Relaxed surfaces of CsScF4 (P-62m)

Miller indices refer to the conventional cell with roughly a = 9.8 Å, c = 4.0 Å. A slab's termination, or an adsorbate's site, needn't be the most stable one. Unless it was free, the lattice is the bulk crystal's, which may come from another functional.

A (10-10) slab (6 Cs, 24 F and 6 Sc atoms), relaxed in r2SCAN with the first 14 atoms held:
36
Lattice="4.0875 0 0 0 9.8496 0 0 0 32.6149" pbc="T T F"
F 0 1.295 13.46
F 0 4.089 13.491
F 2.044 6.048 13.987
Sc 0 6.079 14.042
F 0 7.968 14.477
Cs 2.044 2.83 15.67
F 0 5.512 15.895
F 0 0.587 16.72
Cs 2.044 7.755 16.945
F 0 3.043 18.138
F 2.044 1.123 18.628
Sc 0 1.154 18.573
F 0 9.013 19.124
F 0 6.22 19.155
F 0 5.234 8.279
Cs 2.044 3.087 8.75
F 0 8.062 9.777
Sc 0 6.164 9.999
F 2.044 6.035 10.096
F 0 1.435 10.516
F 0 4.169 10.706
F 2.044 2.661 12.02
F 0 6.581 12.043
Cs 2.044 9.06 11.997
Sc 0 2.633 12.064
F 0 1.656 20.572
Cs 2.044 4.135 20.618
Sc 0 7.558 20.551
F 2.044 7.586 20.595
F 0 9.094 21.909
F 0 6.36 22.099
F 2.044 1.11 22.519
Sc 0 1.24 22.616
F 0 3.137 22.838
Cs 2.044 8.012 23.865
F 0 0.309 24.336

A (11-21) slab (12 Cs, 48 F and 12 Sc atoms), relaxed in r2SCAN with the first 29 atoms held:
72
Lattice="10.6641 0 0 -2.982 10.2387 0 0 0 28.6397" pbc="T T F"
Cs 7.418 9.887 12.522
F 5.473 7.294 12.557
F 2.591 1.091 12.798
F 0.323 2.793 12.798
Sc 6.833 5.775 12.888
Sc 3.634 8.175 12.888
F 8.053 4.314 13.25
F 1.89 8.938 13.25
Cs 5.851 1.754 13.39
Cs 0.048 6.108 13.39
F 2.88 3.838 13.487
F 5.473 4.88 14.159
F 3.155 6.619 14.159
F 7.558 6.832 14.481
F 4.446 9.167 14.481
F 8.707 1.448 14.827
F -1.045 8.764 14.827
Sc 3.634 4.843 15.1
Cs 1.303 1.736 15.668
F 7.039 9.382 15.702
F 4.158 3.179 15.943
F 1.89 4.881 15.943
Sc 8.183 0.024 16.033
Sc -2.265 7.863 16.033
F 6.439 0.787 16.395
F -1.045 6.402 16.395
Cs 7.418 3.842 16.535
Cs 1.614 8.197 16.535
F 4.446 5.926 16.632
F 2.367 0.712 7.797
F 0.022 2.471 7.797
Sc 1.841 2.454 8.307
F 3.884 2.881 8.42
F 1.68 4.535 8.42
F 6.467 4.742 8.64
F 2.745 7.535 8.64
Cs 5.684 7.575 9.313
Sc 5.243 3.692 9.72
F 3.983 5.308 9.746
Sc 2.078 6.066 9.72
Cs 9.125 4.139 9.904
Cs 1.422 9.918 9.904
F 6.378 2.149 9.978
F 0.279 6.725 9.978
F 1.46 1.946 10.206
F 3.952 2.815 11.115
F 1.598 4.582 11.115
F 6.074 4.658 11.361
F 2.774 7.134 11.361
F 7.999 6.768 11.664
F 4.261 9.572 11.664
Sc 2.093 2.79 11.986
F 7.064 7.018 17.337
F 4.763 8.744 17.337
F 9.068 1.155 17.564
F -1.426 9.029 17.564
Sc 5.2 6.931 18.31
F 0.821 1.094 18.802
Cs 2.959 3.944 18.969
F 5.733 5.164 18.964
F 3.355 6.948 18.964
F 8.148 3.16 19.187
F 0.756 8.706 19.187
Sc 9.69 1.998 19.348
Sc -0.791 9.862 19.348
F 3.387 1.089 19.757
F 0.098 3.556 19.757
F 5.914 7.882 19.824
Cs 8.437 6.065 20.071
Cs 3.463 9.796 20.071
F 9.056 0.943 20.764
F -1.627 8.958 20.764

A (10-11) slab (9 Cs, 36 F and 9 Sc atoms), relaxed in r2SCAN with the first 21 atoms held:
54
Lattice="9.8496 0 0 4.9248 9.4588 0 0 0 27.2601" pbc="T T F"
F 4.338 7.751 11.698
F 2.246 2.65 11.876
Cs 5.661 2.65 11.876
F 9.263 7.007 12.054
F 8.727 0.896 12.717
F 6.807 5.728 12.667
Sc 8.695 5.336 12.855
F 3.63 4.811 13.107
F 10.686 4.839 13.093
Cs 7.019 8.837 13.444
Sc 2.309 3.533 13.719
F 8.177 3.533 13.719
Cs 11.944 7.688 13.995
F 10.686 2.227 14.345
F 3.63 2.254 14.332
Sc 8.695 1.729 14.583
F 8.727 6.17 14.722
F 6.807 1.337 14.771
F 9.263 0.059 15.384
Cs 5.661 4.416 15.562
F 12.095 4.416 15.562
F 7.562 3.484 8.01
F 2.811 0.583 8.426
Cs 5.867 0.804 8.401
F 9.583 5.431 8.814
F 13.432 8.549 9.096
F 10.847 2.926 9.178
Sc 8.996 3.637 9.238
F 3.85 3.013 9.59
Cs 7.326 7.339 9.755
Sc 2.476 1.665 10.011
F 8.342 1.848 10.008
Cs 12.328 5.814 10.314
F 0.89 0.449 10.592
Sc 13.649 9.414 10.833
F 3.705 0.489 10.96
F 8.516 4.355 11.032
F 11.723 9.216 11.13
F 9.508 8.563 15.616
F 6.81 7.461 16.151
F 8.784 2.721 16.426
Sc 8.679 7.078 16.584
F 10.605 6.283 16.937
F 8.046 5.274 17.416
Sc 11.776 4.693 17.521
Cs 6.078 0.377 17.709
F 2.48 2.881 17.806
Cs 1.191 0.259 17.855
F 3.41 5.709 18.018
Sc 8.383 3.442 18.218
F 8.666 8.136 18.225
F 6.487 3.224 18.274
F 10.173 4.252 18.739
F 8.717 1.757 19.071

A (20-21) slab (12 Cs, 48 F and 12 Sc atoms), relaxed in r2SCAN with the first 34 atoms held:
72
Lattice="9.8496 0 0 4.9248 11.8149 0 0 0 30.5643" pbc="T T F"
Sc 8.695 9.928 12.423
F 6.807 3.899 12.54
Cs 7.019 0.703 12.772
F 10.686 9.53 12.804
F 13.479 9.508 12.826
F 9.263 2.875 13.521
F 8.727 5.666 13.677
F 8.177 8.485 13.807
Sc 12.159 8.485 13.807
F 8.727 11.303 13.936
F 4.338 2.279 14.092
Cs 2.095 4.451 14.841
F 10.686 7.439 14.809
F 3.63 7.461 14.788
F 1.882 1.256 15.073
Sc 8.695 7.041 15.19
Cs 5.661 9.899 15.282
F 12.095 9.899 15.282
Sc 3.77 0.942 15.374
F 6.807 6.727 15.491
Cs 7.019 3.531 15.723
F 5.761 0.544 15.756
F 8.555 0.522 15.777
F 9.263 5.703 16.472
F 8.727 8.495 16.628
F 8.177 11.313 16.758
Sc 12.159 11.313 16.758
F 3.802 2.316 16.888
F 4.338 5.108 17.043
F 13.479 10.289 17.739
Cs 11.944 7.28 17.792
F 10.686 10.267 17.76
F 1.882 4.084 18.024
Sc 8.695 9.869 18.141
F 7.702 6.52 8.364
F 9.915 8.541 8.571
Cs 5.915 4.283 9.529
Sc 9.045 7.143 9.541
F 10.856 6.317 9.782
F 2.918 3.893 9.881
Cs 12.383 9.17 9.932
F 3.917 6.568 10.141
F 8.57 2.814 10.765
F 8.303 5.727 10.872
Sc 2.509 5.444 10.97
F 8.591 8.439 10.998
F 9.384 11.336 11.26
Cs 2.131 1.607 11.89
F 10.757 4.521 11.887
Sc 8.728 4.155 12.176
F 6.811 10.334 12.222
F 12.037 7.143 12.255
F 3.674 4.795 12.373
Cs 5.745 6.862 12.669
Cs 0.793 1.378 18.013
F 7.459 1.073 18.075
Sc 3.782 3.851 18.42
F 6.787 9.476 18.354
F 5.646 2.97 18.683
Cs 6.968 6.375 18.689
F 8.161 3.705 19.337
F 9.317 8.439 19.291
F 8.537 11.386 19.547
F 4.047 5.297 19.675
Sc 7.189 2.128 19.795
F 3.239 2.329 19.834
F 6.142 0.23 20.2
F 8.734 1.221 20.56
Cs 13.472 10.265 20.626
Sc 4.372 0.989 20.77
F 5.778 2.427 21.251
F 3.726 0.42 22.396

A (20-21) slab (18 Cs, 72 F and 18 Sc atoms), relaxed in r2SCAN with the first 34 atoms held:
108
Lattice="9.8496 0 0 4.9248 11.8149 0 0 0 36.4665" pbc="T T F"
Sc 3.77 0.942 15.374
F 6.807 6.727 15.491
Cs 7.019 3.531 15.723
F 5.761 0.544 15.756
F 8.555 0.522 15.777
F 9.263 5.703 16.472
F 8.727 8.495 16.628
F 8.177 11.313 16.758
Sc 12.159 11.313 16.758
F 3.802 2.316 16.888
F 4.338 5.108 17.043
F 13.479 10.289 17.739
Cs 11.944 7.28 17.792
F 10.686 10.267 17.76
F 1.882 4.084 18.024
Sc 8.695 9.869 18.141
Cs 0.736 0.912 18.233
F 7.171 0.912 18.233
Sc 3.77 3.77 18.325
F 6.807 9.555 18.442
F 8.555 3.35 18.728
F 5.761 3.372 18.707
Cs 7.019 6.36 18.674
F 9.263 8.532 19.423
F 8.727 11.323 19.579
F 3.252 2.326 19.709
Sc 7.234 2.326 19.709
F 3.802 5.145 19.839
F 4.338 7.936 19.994
F 5.761 1.281 20.711
F 8.555 1.303 20.69
Cs 11.944 10.108 20.743
F 11.732 6.912 20.975
Sc 3.77 0.883 21.092
F 7.747 6.56 8.391
F 9.964 8.594 8.7
Cs 5.922 4.298 9.541
Sc 9.048 7.181 9.61
F 10.842 6.292 9.804
Cs 12.527 9.142 9.86
F 2.923 3.859 9.958
F 3.925 6.504 10.179
F 8.464 2.813 10.807
F 8.321 5.746 10.918
Sc 2.48 5.424 11.015
F 8.396 8.5 10.977
F 9.206 11.455 11.286
Cs 2.039 1.629 11.91
F 10.712 4.482 11.908
Sc 8.689 4.149 12.211
F 11.988 7.168 12.207
F 6.696 10.398 12.323
Sc 8.588 9.992 12.397
F 3.565 4.823 12.495
F 6.76 4.051 12.577
Cs 5.705 6.878 12.695
F 10.581 9.504 12.684
F 13.336 9.638 12.696
Cs 6.901 0.746 12.849
F 9.164 2.837 13.575
F 8.764 5.648 13.702
Sc 12.083 8.532 13.724
F 8.177 8.493 13.794
F 4.368 2.205 14.038
F 8.745 11.242 14.013
F 3.626 7.602 14.698
F 10.689 7.468 14.802
Cs 1.893 4.385 14.943
F 1.88 1.259 15.067
Sc 8.704 7.045 15.174
F 12.042 9.959 15.214
Cs 5.66 9.958 15.262
F 7.093 3.735 21.177
Cs 10.604 3.781 21.181
Sc 3.774 6.595 21.305
F 1.883 0.57 21.377
F 8.54 6.087 21.539
Cs 6.985 9.148 21.495
F 5.761 6.265 21.745
F 9.251 11.311 22.354
F 3.786 2.33 22.535
F 3.213 5.084 22.595
Sc 7.257 5.132 22.663
F 3.556 7.938 22.819
F 4.871 10.36 22.928
F 8.551 3.998 23.55
F 5.697 4.202 23.622
Cs 10.403 7.554 23.617
Cs 6.895 1.291 23.802
F 11.952 10.102 23.767
F 7.554 6.664 23.994
Sc 3.743 3.721 24.06
Sc 13.71 9.44 24.303
F 1.856 3.327 24.418
Cs 2.035 0.199 24.525
F 5.33 7.995 24.825
F 7.868 9.217 25.089
F 4.362 2.311 25.225
F 3.533 5.326 25.351
F 14.183 10.816 25.552
F 12.819 8.098 25.714
Sc 7.211 7.549 25.794
F 6.066 5.824 26.138
Sc 4.345 6.825 26.473
F 8.879 6.881 26.485
Cs 10.784 4.762 26.871
F 5.847 8.01 27.281
F 3.342 6.221 27.949
